Relaxed structures: amorphous Al74La18Hf8 oxide

A learned potential made each cell by melting and quenching, and DFT then relaxed it at 0 K.

A cell of the glass, with its volume free (Al29Hf3La7O60), relaxed in r2SCAN+rVV10:
99
Lattice="10.5085 0 0 0 10.5085 0 0 0 10.5085" pbc="T T T"
Al 1.645 0.171 0.526
O 0.511 6.547 0.655
O 5.8 6.884 0.925
Al 4.306 9.257 0.937
O 6.579 1.221 0.964
O 3.428 5.195 0.972
O 0.18 1.043 1.082
Al 5.186 2.347 1.205
Al 9.78 5.319 1.346
O 3.213 0.073 1.448
O 0.938 3.89 1.357
Al 1.443 7.886 1.406
O 3.298 7.869 1.361
Hf 7.441 7.958 1.518
O 8.95 3.441 1.678
O 6.072 3.801 1.694
Al 4.311 6.475 1.772
O 3.435 2.609 1.868
O 8.284 6.2 1.909
O 8.421 10.07 1.938
Al 10.455 2.574 2.002
Al 2.576 4.097 2.028
O 5.743 9.276 1.992
Al 6.765 0.235 2.445
O 1.021 9.424 2.352
Al 7.5 3.624 2.685
Al 10.051 10.388 2.689
Al 3.406 1.166 2.844
O 5.164 1.201 2.938
O 1.461 7.078 3.068
O 10.015 5.374 3.274
O 10.288 1.553 3.442
O 4.757 6.297 3.453
O 2.358 4.526 3.682
O 7.647 7.852 3.737
O 7.536 2.262 3.801
Al 8.476 6.212 3.758
O 7.274 4.898 3.912
Al 1.058 5.644 4.073
Al 1.057 8.467 4.068
O 9.932 9.238 4.16
O 6.983 10.328 4.213
O 2.648 1.322 4.385
Al 5.615 5.118 4.427
La 5.235 8.437 4.59
Hf 5.901 1.667 4.841
O 5.005 3.515 4.851
O 2.631 8.869 4.886
Al 8.276 9.28 4.937
O 4.759 0.055 5.514
O 0.91 7.039 5.542
La 9.479 2.17 5.56
O 0.527 4.488 5.55
O 8.793 6.417 5.591
La 2.678 3.538 5.87
O 5.878 6.199 5.9
Hf 2.725 0.183 6.079
O 8.995 10.441 6.19
O 7.166 8.571 6.289
O 3.175 5.916 6.397
Al 10.273 5.855 6.359
Al 2.417 7.673 6.486
Al 7.412 6.844 6.595
O 1.214 1.592 6.677
O 6.746 1.761 6.655
O 8.5 3.883 6.919
O 4.155 8.334 7.07
O 1.656 9.34 7.121
Al 4.717 5.721 7.225
O 3.809 1.199 7.54
Al 6.927 3.276 7.489
O 5.466 4.197 7.632
Al 9.104 9.792 7.798
La 5.742 10.227 7.785
O 10.249 5.611 8.088
O 7.545 6.366 8.248
O 9.81 8.183 8.17
O 2.516 3.496 8.311
Al 0.865 1.61 8.438
O 2.089 7.429 8.49
Al 9.157 4.151 8.638
O 10.437 0.09 8.696
Al 0.898 8.893 8.677
O 7.747 10.331 8.743
Al 3.805 7.892 8.773
O 4.47 6.286 8.888
Al 3.488 2.193 8.976
O 10.247 2.817 8.965
O 7.582 3.21 9.139
Al 9.02 6.847 9.185
La 1.781 5.263 9.548
O 2.13 1.236 9.666
O 4.487 9.205 9.702
O 4.782 2.618 10.014
La 6.184 4.97 10.057
O 9.034 5.216 10.132
La 8.548 1.272 10.278
O 8.39 7.977 10.382
O 1.37 9.064 10.39

A cell of the glass, with its volume free (Al29Hf4La7O62), relaxed in r2SCAN+rVV10:
102
Lattice="10.6126 0 0 0 10.6126 0 0 0 10.6126" pbc="T T T"
Al 1.182 7.342 0
O 2.229 8.794 0.183
O 7.408 0.212 0.29
Al 1.164 1.153 0.545
Al 6.218 9.497 0.54
Al 4.277 1.276 0.565
Al 7.367 1.962 0.64
O 3.76 3.866 0.563
Hf 4.13 5.806 0.797
Al 10.28 3.211 0.948
O 4.6 10.126 0.944
O 1.466 2.949 1.074
O 0.016 7.115 1.295
O 5.884 1.993 1.52
La 8.559 5.867 1.517
O 8.864 2.241 1.586
Al 3.196 9.067 1.757
O 6.088 5.762 1.85
O 4.236 7.581 1.958
O 6.905 8.642 1.977
La 9.077 10.104 1.974
O 0.745 0.482 2.12
Al 2.845 3.533 2.137
O 3.545 1.821 2.247
O 10.303 4.062 2.612
O 3.51 5.166 2.792
Al 5.88 7.488 2.835
O 1.93 8.043 2.836
Al 0.531 6.984 2.964
Al 5.161 1.842 3.076
O 3.258 10.138 3.238
Al 9.038 2.973 3.316
O 7.586 3.921 3.308
Al 6.059 4.726 3.318
O 9.503 6.763 3.614
Hf 1.951 0.95 3.691
O 1.963 3.045 3.705
O 8.805 1.317 3.918
O 5.133 3.355 3.966
Hf 3.246 6.966 4.039
O 1.357 5.886 4.095
O 6.204 6.253 4.176
O 4.958 8.298 4.166
O 5.674 0.703 4.264
Al 0.686 4.219 4.311
O 9.357 9.297 4.26
O 9.702 3.534 4.986
Al 9.195 7.726 5.024
Al 9.504 0.223 5.067
Hf 4.417 9.966 5.06
O 0.635 0.45 5.203
O 3.035 0.908 5.522
O 2.754 8.579 5.46
La 7.141 2.562 5.642
O 4.056 6.171 5.788
La 3.571 3.64 5.885
O 7.644 7.657 5.869
O 1.283 3.924 6.034
Al 6.12 6.382 5.972
O 6.272 4.644 6.335
O 8.311 0.187 6.36
O 10.421 7.7 6.351
Al 10.283 3.383 6.701
Al 1.545 8.397 6.684
Al 7.518 9.229 6.735
O 5.77 9.549 6.664
Al 1.612 0.915 6.806
O 5.321 2.186 7.028
O 0.154 1.785 7.34
O 1.839 6.7 7.253
O 8.61 3.105 7.523
Al 3.606 6.501 7.561
O 5.651 7.075 7.616
Al 0.176 6.464 7.657
O 1.542 9.891 7.734
O 2.704 2.047 7.793
O 10.362 4.796 7.951
O 3.631 4.791 8.086
Al 4.298 1.398 8.196
Al 5.039 8.803 8.162
O 8.376 9.031 8.245
O 3.45 8.054 8.474
O 4.147 10.328 8.451
La 9.069 0.859 8.721
La 5.869 4.042 8.694
O 7.734 5.556 8.773
Al 8.872 4.244 8.987
O 0.084 7.404 9.172
Al 2.687 9.668 9.244
Al 6.767 6.977 9.316
La 1.925 3.794 9.353
Al 9.285 8.416 9.601
O 6.012 8.636 9.631
O 4.934 1.975 9.698
O 7.737 2.938 9.862
O 5.425 6.011 9.975
O 10.559 1.949 10.179
O 2.614 0.704 10.342
O 9.966 9.806 10.421
O 9.804 4.535 10.52
O 2.287 6.003 10.515
O 8.129 7.445 10.466

A cell of the glass, with its volume free (Al29Hf3La7O60), relaxed in r2SCAN+rVV10:
99
Lattice="10.6666 0 0 0 10.6666 0 0 0 10.6666" pbc="T T T"
Al 6.221 5.667 0.11
Al 8.117 1.909 0.229
Al 4.939 1.093 0.277
O 3.429 2.072 0.369
O 6.358 2.069 0.546
La 3.653 8.294 0.517
O 3.217 4.801 0.942
O 4.803 10.26 1.047
Al 4.646 3.741 1.068
O 7.224 6.968 1.101
O 1.461 8.532 1.235
O 0.735 0.658 1.49
O 0.852 6.036 1.466
O 5.806 4.957 1.671
O 8.943 1.918 1.878
Al 2.186 5.251 2.253
Al 9.998 0.625 2.504
O 4.464 2.773 2.516
O 4.946 7.911 2.536
La 6.608 9.884 2.537
Al 0.846 7.509 2.582
O 9.038 9.849 2.568
La 2.354 1.783 2.689
O 8.267 4.609 2.834
Hf 6.77 6.267 3.048
Al 8.154 2.874 3.163
O 9.864 6.89 3.235
O 2.461 6.724 3.295
O 1.791 4.025 3.417
O 6.907 1.607 3.483
O 7.468 8.092 3.621
Al 9.243 8.515 3.8
O 0.446 8.781 3.782
Al 5.448 2.488 3.869
Al 4.003 7.409 3.925
Al 9.361 5.394 4.019
O 2.786 10.566 4.033
O 0.235 0.842 4.075
O 5.169 6.171 4.434
Al 1.232 10.044 4.591
O 9.087 2.789 4.652
O 6.266 3.689 4.805
O 4.454 1.546 4.946
O 7.943 5.985 4.9
O 5.899 9.981 4.952
Al 1.71 4.442 5.188
O 10.61 4.93 5.173
Al 4.155 10.311 5.184
O 3.634 8.497 5.271
Al 10.466 2.006 5.367
O 8.826 9.202 5.493
O 3.472 4.194 5.587
O 1.395 2.681 5.748
Al 7.07 9.201 6.002
Hf 5.342 4.974 6.089
La 7.391 1.891 6.233
O 0.932 9.672 6.284
Hf 3.316 2.336 6.504
O 9.646 1.057 6.56
Al 7.959 6.439 6.584
Al 9.912 9.988 6.722
O 3.574 0.235 6.82
O 1.634 5.536 6.85
O 6.702 7.672 6.841
Al 10.538 5.302 6.957
O 7.153 4.968 7.219
O 9.54 6.67 7.211
La 2.381 7.867 7.152
O 5.06 3.158 7.265
O 7.161 10.39 7.349
O 4.484 6.312 7.445
O 9.749 3.971 7.859
O 2.768 2.678 8.404
Al 5.631 7.536 8.407
O 9.604 9.564 8.364
O 7.304 2.609 8.458
O 4.394 8.814 8.484
Al 3.978 10.473 8.456
Al 8.096 4.207 8.662
Al 5.64 2.702 8.886
Al 7.94 9.915 8.876
La 3.127 5.051 9.09
O 5.043 1.028 9.154
O 7.17 8.367 9.349
Al 10.469 3.406 9.458
O 1.976 7.204 9.487
O 2.528 10.575 9.484
Al 2.254 1.661 9.734
O 0.553 1.88 9.742
O 0.748 4.855 9.708
O 7.644 5.628 9.671
O 5.228 4.04 9.985
O 5.054 6.706 9.951
O 8.882 3.351 10.2
O 8.311 0.251 10.292
Al 8.182 7.224 10.303
Al 0.613 6.47 10.442
O 9.873 7.519 10.397
La 0.209 9.881 10.378
